Relaxed structures: amorphous La74Al15Zr6Hf5 oxide

A learned potential made each cell by melting and quenching, and DFT then relaxed it at 0 K.

A cell of the glass, with its volume free (Al6Hf2La28O59Zr2), relaxed in r2SCAN+rVV10:
97
Lattice="11.4558 0 0 0 11.4558 0 0 0 11.4558" pbc="T T T"
La 5.277 3.787 0.02
La 5.016 10.592 0.27
O 7.391 2.976 0.508
O 3.106 0.72 0.733
Al 1.515 11.369 0.719
La 8.675 10.571 0.889
O 10.424 3.21 1.03
O 6.764 0.443 1.099
O 1.311 6.546 1.114
O 6.808 9.019 1.143
O 1.706 9.703 1.118
O 3.52 4.695 1.233
O 6.298 5.532 1.287
La 8.629 4.813 1.511
O 10.214 8.915 1.63
La 3.2 7.912 1.708
O 0.441 0.71 1.865
La 2.546 2.789 2.101
O 10.098 6.418 2.245
Al 10.698 1.999 2.272
Hf 7.141 1.985 2.39
O 5.139 2.571 2.416
O 9.174 1.178 2.634
O 4.656 9.972 2.616
Al 9.311 8 2.946
La 0.353 9.818 3.096
La 0.691 6.045 3.346
Zr 6.432 8.862 3.276
O 0.207 3.039 3.356
O 7.759 7.164 3.388
O 8.422 9.677 3.365
O 7.535 3.801 3.462
La 5.377 5.114 3.457
O 4.877 7.399 3.497
O 1.876 8.164 3.734
O 2.751 4.648 3.852
La 4.679 0.325 4.223
O 6.904 1.134 4.26
O 2.846 1.825 4.343
O 10.462 7.922 4.32
Al 11.312 3.324 5.043
Al 2.854 3.432 5.099
O 5.969 9.736 5.067
O 11.315 10.709 5.106
La 8.904 11.412 5.125
O 11.056 5.061 5.225
La 8.789 5.968 5.291
La 3.634 8.427 5.373
O 10.342 1.995 5.63
O 6.521 5.53 5.737
O 3.254 10.65 5.81
La 6.909 3.002 5.927
O 1.362 3.279 6.048
O 4.324 3.806 5.979
La 1.28 0.682 6.347
La 11.263 8.588 6.422
O 5.209 1.426 6.71
O 8.976 3.972 6.714
O 1.927 7.311 6.786
O 9.441 9.981 7.11
O 8.177 1.27 7.161
Al 9.611 2.336 7.346
O 9.639 6.984 7.284
La 0.976 5.306 7.483
O 4.589 8.428 7.624
La 4.947 10.868 7.724
La 5.168 5.968 7.751
Hf 4.29 2.885 7.865
O 1.029 10.085 7.868
O 2.748 1.529 8.068
O 11.057 1.504 8.087
O 6.11 3.735 8.249
O 3.08 4.525 8.312
La 7.948 8.87 8.385
La 8.87 5.243 8.828
O 7.023 6.808 8.816
La 2.632 8.719 9.044
O 9.084 2.953 9.083
La 10.664 10.871 9.111
O 11.29 4.791 9.431
O 6.648 10.655 9.405
La 7.414 1.525 9.721
O 3.63 10.813 9.691
O 4.749 1.976 9.814
O 1.181 7.198 9.754
Zr 2.808 1.229 10.056
O 4.726 5.712 10.189
O 9.435 9.079 10.164
La 11.031 2.604 10.384
O 0.968 0.304 10.549
O 9.357 0.64 10.656
La 2.358 5.317 10.7
O 2.028 2.948 10.933
O 8.762 6.13 11.037
La 6.373 7.166 11.138
O 4.225 8.399 11.173
La 10.798 7.344 11.356

A cell of the glass, with its volume free (Al5Hf2La29O61Zr3), relaxed in r2SCAN+rVV10:
100
Lattice="11.6174 0 0 0 11.6174 0 0 0 11.6174" pbc="T T T"
La 3.717 1.386 0.213
Zr 11.372 2.572 0.237
O 6.269 0.236 0.269
La 4.095 5.638 0.365
O 6.741 6.302 0.429
O 10.165 5.784 0.59
O 4.039 10.567 0.647
La 8.48 0.847 0.684
O 1.712 6.425 0.651
La 9.774 8.173 0.748
O 6.466 8.993 0.886
O 1.497 1.709 1.031
O 5.651 3.648 1.061
O 9.314 10.415 1.24
Al 5.684 10.52 1.298
La 7.924 4.405 1.439
La 2.597 8.671 1.602
La 0.154 11.064 1.73
O 11.148 3.197 2.229
O 3.244 4.326 2.231
La 0.323 5.543 2.267
O 4.412 7.159 2.322
Zr 6.433 7.44 2.368
O 11.436 8.813 2.381
O 7.873 2.122 2.628
Al 4.731 3.419 2.563
O 8.521 7.912 2.574
O 4.206 1.73 2.658
O 2.17 10.719 2.901
O 6.144 10.905 2.957
O 7.109 5.655 3.106
La 1.884 2.445 3.372
O 1.753 7.416 3.44
O 10.405 0.033 3.491
La 8.427 10.106 3.509
O 10.779 6.489 4.063
La 9.648 2.267 4.161
O 1.413 4.583 4.247
La 3.358 5.976 4.167
O 5.021 3.738 4.29
Hf 0.122 8.242 4.344
La 6.168 1.302 4.354
O 6.518 8.044 4.38
La 8.486 6.672 4.742
La 3.356 10.656 4.839
O 0.194 1.99 5.032
O 9.32 4.412 4.951
O 9.931 8.963 5.245
O 8.22 0.114 5.26
O 1.065 9.81 5.44
O 2.653 1.24 5.686
O 3.61 8.409 5.671
La 10.865 11.28 5.874
O 6.88 2.864 6.032
Al 5.482 4.137 6.007
La 11.541 5.032 6.055
O 0.72 7.236 6.148
O 5.318 0.025 6.247
O 6.804 5.409 6.258
O 4.199 5.503 6.259
Al 1.209 1.981 6.447
O 9.665 2.482 6.767
Hf 8.359 4.069 6.753
La 5.539 7.4 6.786
Zr 2.034 8.607 7.012
O 1.533 3.539 7.111
O 9.476 5.859 7.212
La 7.437 10.896 7.343
O 0.499 0.909 7.642
O 4.766 3.376 7.553
O 7.512 8.588 7.571
O 2.882 10.374 7.678
La 3.849 1.047 7.801
La 9.931 8.185 7.78
O 9.78 10.795 7.891
La 2.913 4.954 8.224
O 2.991 7.488 8.401
O 0.496 8.979 8.487
O 8.313 3.774 8.804
O 0.295 5.915 8.821
La 9.825 1.792 8.9
O 5.764 6.2 9.085
O 5.906 10.32 9.404
La 5.976 3.81 9.488
La 0.589 11.071 9.495
O 7.938 0.661 9.662
O 5.234 1.521 9.733
La 9.993 5.223 9.86
La 3.722 9.752 9.939
O 2.695 0.321 9.989
O 9.206 7.617 10.019
Al 6.336 0.241 10.141
O 11.478 3.316 10.055
O 3.722 4.132 10.224
La 1.319 7.389 10.204
La 6.795 7.833 10.247
O 3.705 7.83 11.103
O 10.856 0.704 11.255
O 1.075 9.528 11.345
O 9.26 2.932 11.578

A cell of the glass, with its volume free (Al6Hf2La28O59Zr2), relaxed in r2SCAN+rVV10:
97
Lattice="11.5382 0 0 0 11.5382 0 0 0 11.5382" pbc="T T T"
La 2.66 7.625 0.133
O 1.303 9.85 0.073
O 6.129 4.875 0.517
La 11.358 0.74 0.585
La 0.161 4.959 0.615
Zr 3.012 10.953 0.823
O 4.825 7.361 1.149
O 0.33 7.323 1.231
O 4.833 0.179 1.296
O 9.523 4.446 1.255
La 7.356 0.689 1.391
O 10.43 10.121 1.57
La 4.243 4.718 1.721
La 7.687 5.836 1.95
O 3.17 9.325 2.183
O 1.807 0.377 2.251
O 2.667 6.423 2.402
O 9.738 1.082 2.469
O 0.683 3.903 2.61
La 0.836 9.287 2.843
Al 9.777 10.937 2.979
Zr 4.263 7.721 3.074
O 8.132 10.475 3.309
O 4.532 3.085 3.353
O 7.472 3.858 3.394
O 5.466 6.07 3.406
O 8.213 7.576 3.491
La 9.859 3.206 3.609
O 5.662 9.125 3.586
O 6.561 1.149 3.673
La 2.175 2.45 3.686
La 4.449 11.219 3.76
Al 6.182 2.819 3.985
Al 7.371 9.023 3.98
La 1.088 5.758 4.122
O 10.924 10.641 4.224
O 10.338 5.345 4.437
O 0.483 7.897 4.675
O 2.38 9.901 4.83
O 3.462 7.228 4.979
O 0.278 2.238 5.079
O 2.999 0.99 5.216
O 2.666 4.274 5.466
La 9.246 6.979 5.518
La 5.126 5.456 5.554
La 7.947 0.139 5.655
O 9.052 2.299 5.742
O 7.581 9.17 5.726
O 5.526 11.227 5.739
La 0.837 0.006 5.779
O 5.938 3.149 5.769
Hf 2.041 8.344 5.997
O 7.259 5.955 6.551
O 1.309 6.433 6.693
La 4.468 1.473 6.915
Al 2.279 4.973 6.995
O 9.819 10.888 7.123
La 7.847 3.681 7.16
O 0.836 9.563 7.246
La 11.011 2.675 7.28
La 5.643 9.541 7.303
O 10.016 5.073 7.54
O 3.426 8.434 7.581
O 10.299 7.793 7.702
O 3.752 5.532 7.777
Al 10.689 9.535 7.839
O 6.789 0.439 7.979
O 1.179 1.114 8.069
O 1.12 4.33 8.167
O 4.058 11.177 8.307
Hf 11.516 6.179 8.373
Al 3.333 7.047 8.649
O 9.197 2.285 8.679
O 7.047 8.701 8.92
O 4.333 2.642 9.043
La 8.317 6.794 9.032
La 2.065 10.439 9.203
O 7.417 4.677 9.287
La 8.636 11.486 9.303
O 1.706 7.103 9.393
O 10.638 9.91 9.565
La 2.046 2.76 9.826
O 4.511 7.016 9.932
La 5.183 4.653 9.965
O 10.6 6.208 10.146
La 5.222 0.651 10.216
O 2.546 0.732 10.837
La 8.755 3.269 10.792
O 3.899 9.757 10.847
O 0.021 2.859 11.049
La 6.094 8.63 11.13
O 7.002 10.79 11.061
O 6.711 2.161 11.162
O 9.281 0.998 11.3
O 2.914 4.525 11.279
O 8.182 7.432 11.392
La 10.402 8.469 11.438

A cell of the glass, with its volume free (Al6Hf2La30O62Zr2), relaxed in r2SCAN+rVV10:
102
Lattice="11.6857 0 0 0 11.6857 0 0 0 11.6857" pbc="T T T"
O 2.651 9.699 0.452
O 7.965 1.041 0.599
La 1.161 2.179 0.56
O 4.822 3.91 0.665
O 11.447 8.362 0.786
O 3.088 0.9 0.92
La 6.814 5.19 0.87
La 5.498 1.42 1.098
O 2.959 6.547 1.133
O 8.8 10.091 1.178
La 4.749 8.278 1.372
O 10.468 2.513 1.454
O 6.987 7.301 1.545
La 9.296 7.837 1.499
O 11.202 6.009 1.918
O 4.897 10.759 1.92
La 10.125 0.191 2.034
Hf 2.789 10.975 2.145
O 0.694 10.772 2.217
La 1.271 7.81 2.387
La 3.15 4.555 2.537
O 1.126 3.285 2.762
O 8.049 4.754 2.797
La 10.401 4.226 3.032
O 2.872 9.22 3.291
La 6.915 10.354 3.332
O 5.92 1.244 3.442
O 5.537 8.185 3.6
O 5.267 5.047 3.827
O 8.717 8.538 3.82
O 8.634 0.07 3.96
O 2.536 0.281 3.963
O 2.132 6.188 4.101
La 6.823 3.201 4.292
O 11.2 0.786 4.433
La 7.097 6.632 4.353
O 3.374 3.08 4.454
O 0.17 8.147 4.479
O 9.165 2.789 4.692
La 0.814 10.459 4.813
La 1.292 2.344 4.884
Al 9.568 1.078 5.014
O 10.095 6.139 4.958
La 3.819 7.991 5.044
La 4.472 0.691 5.223
O 5.65 10.321 5.281
Hf 0.518 6.258 5.466
Zr 9.877 8.253 5.451
O 0.101 4.268 5.908
O 7.392 4.875 6.011
La 4.046 4.529 6.071
O 5.401 2.56 6.288
O 5.357 6.835 6.416
O 2.485 9.459 6.398
O 10.688 9.959 6.367
O 8.287 8.109 6.633
La 9.379 4.056 6.702
O 9.44 1.113 6.761
O 2.146 6.052 6.776
O 1.627 0.426 6.893
O 11.397 7.197 7.077
O 2.514 3.058 7.271
La 6.211 9.615 7.349
Al 2.637 10.787 7.521
O 4.253 11.422 7.65
Al 8.182 1.227 7.99
O 6.982 11.661 8.032
O 7.662 2.875 8.139
La 6.613 5.712 8.12
Al 1.933 1.671 8.194
La 10.953 11.56 8.223
La 0.896 4.443 8.298
La 2.047 7.859 8.381
O 8.963 5.603 8.481
La 5.253 1.954 8.637
O 0.294 2.138 8.62
La 9.746 7.948 8.777
O 4.329 8.736 8.966
O 1.764 10.349 9.007
O 4.777 4.326 9.146
O 7.028 7.901 9.09
O 9.112 0.804 9.409
O 2.992 1.369 9.529
O 2.289 5.859 9.664
O 9.952 9.992 9.719
O 0.305 7.87 9.815
Al 5.582 8.1 10.048
O 10.884 4.441 10.179
Al 9.311 5.259 10.162
La 3.834 10.896 10.422
O 5.677 0.637 10.622
Zr 3.783 5.032 10.793
La 7.809 10.886 10.819
O 8.095 4.28 10.903
O 5.167 6.606 10.914
La 9.514 2.352 11.019
O 9.528 6.763 10.992
La 0.338 10.009 11.146
O 5.774 9.434 11.161
O 11.282 0.55 11.416
La 0.418 6.146 11.413
O 2.102 4.15 11.655

A cell of the glass, with its volume free (Al6Hf2La28O59Zr2), relaxed in r2SCAN+rVV10:
97
Lattice="11.5574 0 0 0 11.5574 0 0 0 11.5574" pbc="T T T"
O 1.515 3.562 0.016
La 5.804 5.582 0.016
O 3.359 5.668 0.423
O 6.882 1.43 0.459
Al 5.109 1.719 0.451
Al 8.149 2.649 0.548
O 7.664 4.312 0.67
La 11.346 1.918 0.898
O 10.66 5.849 0.885
O 1.233 8.927 1.132
O 9.788 11.235 1.12
O 1.22 0.282 1.628
O 5.749 7.387 1.733
La 3.292 7.691 1.661
O 3.886 10.129 1.685
La 2.766 3.997 1.939
La 7.993 7.877 1.868
O 7.088 10.042 1.867
O 4.441 1.883 2.048
O 9.125 2.47 2.009
O 5.459 4.538 2.711
La 11.432 10.142 2.8
La 8.303 0.365 2.927
O 0.765 2.972 3.043
O 2.002 5.933 2.969
La 11.276 5.411 3.11
Al 5.256 2.883 3.244
La 8.038 4.201 3.317
O 11.232 7.894 3.424
La 2.637 0.751 3.458
O 8.885 6.45 3.631
La 5.19 9.847 3.555
O 6.778 2.23 3.777
O 3.912 7.927 3.961
O 10.427 0.551 4.141
O 1.731 10.089 4.211
O 4.019 2.815 4.457
O 9.95 3.795 4.499
La 5.476 6.307 4.528
O 9.124 9.52 4.537
O 6.693 8.285 4.585
La 1.758 7.802 4.819
O 6.999 11.135 4.793
Hf 11.356 2.285 4.929
O 4.231 11.405 4.907
Hf 9.94 7.684 5.053
O 1.461 1.205 5.314
Al 7.546 9.573 5.36
O 11.398 6.246 5.518
O 7.116 4.931 5.815
La 5.772 1.345 5.902
O 11.202 8.942 6.154
O 0.646 3.562 6.336
La 2.976 3.565 6.409
O 4.276 5.668 6.378
La 10.111 11.016 6.467
La 2.599 10.832 6.611
O 10.221 1.826 6.674
La 9.478 4.633 6.743
O 9.293 7.054 6.885
O 2.263 8.267 7.034
O 7.631 9.747 7.086
O 3.62 1.265 7.163
O 5.359 3.279 7.457
Zr 6.042 5.182 7.636
La 0.184 7.292 7.831
O 0.595 11.44 7.758
O 6.542 0.669 8.046
O 6.085 7.247 7.984
O 4.682 10.044 8.077
Al 6.389 10.489 8.174
La 0.233 2.365 8.431
La 3.897 7.76 8.603
O 10.654 4.344 8.708
O 7.801 5.152 8.711
O 2.499 3.193 8.794
La 8.147 7.908 8.826
O 9.93 10.314 8.906
La 4.652 1.772 9.064
Al 0.069 10.656 9.234
O 4.619 5.373 9.422
O 1.802 6.201 9.478
O 10.341 7.174 9.732
O 1.008 9.284 9.756
O 7.12 10.041 9.755
Zr 2.819 4.607 10.198
O 0.13 0.454 10.397
La 9.384 5.071 10.519
La 8.898 11.543 10.565
O 9.352 2.373 10.848
O 3.849 8.526 10.917
O 4.432 0.362 11.084
O 4.59 3.202 11.179
O 7.657 7.155 11.206
La 0.514 7.291 11.232
La 5.622 9.821 11.54
La 2.253 10.635 11.46

A cell of the glass, with its volume free (Al6Hf2La28O61Zr3), relaxed in r2SCAN+rVV10:
100
Lattice="11.581 0 0 0 11.581 0 0 0 11.581" pbc="T T T"
O 4.171 5.649 0.007
O 1.176 5.719 0.209
La 11.375 8.827 0.324
O 6.664 6.649 0.386
O 10.84 3.67 0.457
La 2.777 7.427 0.474
O 10.091 10.675 0.501
La 11.546 1.233 0.569
O 1.383 10.65 0.602
La 5.673 1.458 0.773
O 7.216 3.303 0.945
O 4.029 3.135 1.217
O 4.393 9.211 1.527
O 7.188 9.225 1.725
O 10.728 6.824 1.799
La 5.477 4.907 1.879
La 8.386 7.032 1.948
O 1.339 2.387 2.29
La 0.4 4.757 2.335
O 10.093 1.342 2.485
O 1.412 8.289 2.493
La 8.757 10.944 2.511
La 2.683 10.584 2.611
O 7.134 1.08 2.657
O 4.139 0.947 2.826
Hf 3.182 2.833 3.104
La 8.528 3.054 3.06
O 7.547 5.196 3.137
Zr 5.699 8.772 3.136
O 2.616 4.881 3.167
Al 11.412 7.761 3.163
O 4.898 6.851 3.258
O 10.007 8.786 3.334
O 4.998 3.49 4.009
O 10.611 3.85 4.116
O 7.327 7.724 4.056
La 0.104 1.592 4.267
O 3.994 9.212 4.311
O 1.3 11.147 4.283
O 0.305 6.6 4.379
La 5.83 1.237 4.524
La 2.765 7.019 4.466
O 6.368 10.263 4.508
O 9.278 11.078 4.812
O 2.403 2.282 4.921
La 6.33 5.884 5.178
O 7.858 2.406 5.331
La 8.846 8.861 5.484
La 10.714 5.28 6.014
O 4.093 6.018 6.058
Zr 5.06 9.825 6.118
O 4.602 0.189 6.246
La 2.072 11.344 6.429
O 11.56 0.951 6.531
O 8.282 5.39 6.463
La 3.292 3.667 6.581
La 9.233 0.639 6.674
O 6.431 8.252 6.781
O 3.308 9.191 6.837
O 0.978 4.303 7.047
Zr 7.922 3.442 7.147
O 10.237 7.713 7.149
O 5.698 3.67 7.308
O 9.869 3.173 7.386
O 8.412 10.168 7.546
O 1.509 6.999 7.571
O 2.835 1.657 7.942
O 7.516 1.558 8.083
La 3.799 7.261 8.127
Al 7.005 9.273 8.127
O 0.808 10.237 8.224
O 5.608 10.288 8.255
La 0.354 2.195 8.49
Al 1.209 5.395 8.476
Hf 0.198 8.31 8.488
La 5.269 1.042 8.573
O 2.971 5.066 8.775
Al 5.889 4.265 8.985
O 7.679 4.299 9.082
La 8.821 6.702 9.096
O 5.716 5.989 9.155
O 11.365 6.278 9.268
O 0.69 4.096 9.731
O 7.45 8.628 9.674
O 10.284 8.732 9.87
O 10.209 1.365 10.046
O 5.172 3.047 10.027
La 9.081 10.905 9.982
La 2.356 10.892 10.106
O 1.518 8.463 10.244
O 4.46 8.027 10.413
O 1.621 1.478 10.528
O 4.484 11.57 10.724
La 8.756 3.226 10.822
La 2.883 3.663 10.774
Al 11.308 5.153 10.845
Al 5.433 6.576 10.756
O 9.523 5.552 10.904
O 7.31 0.097 11.169
La 5.932 9.678 11.282
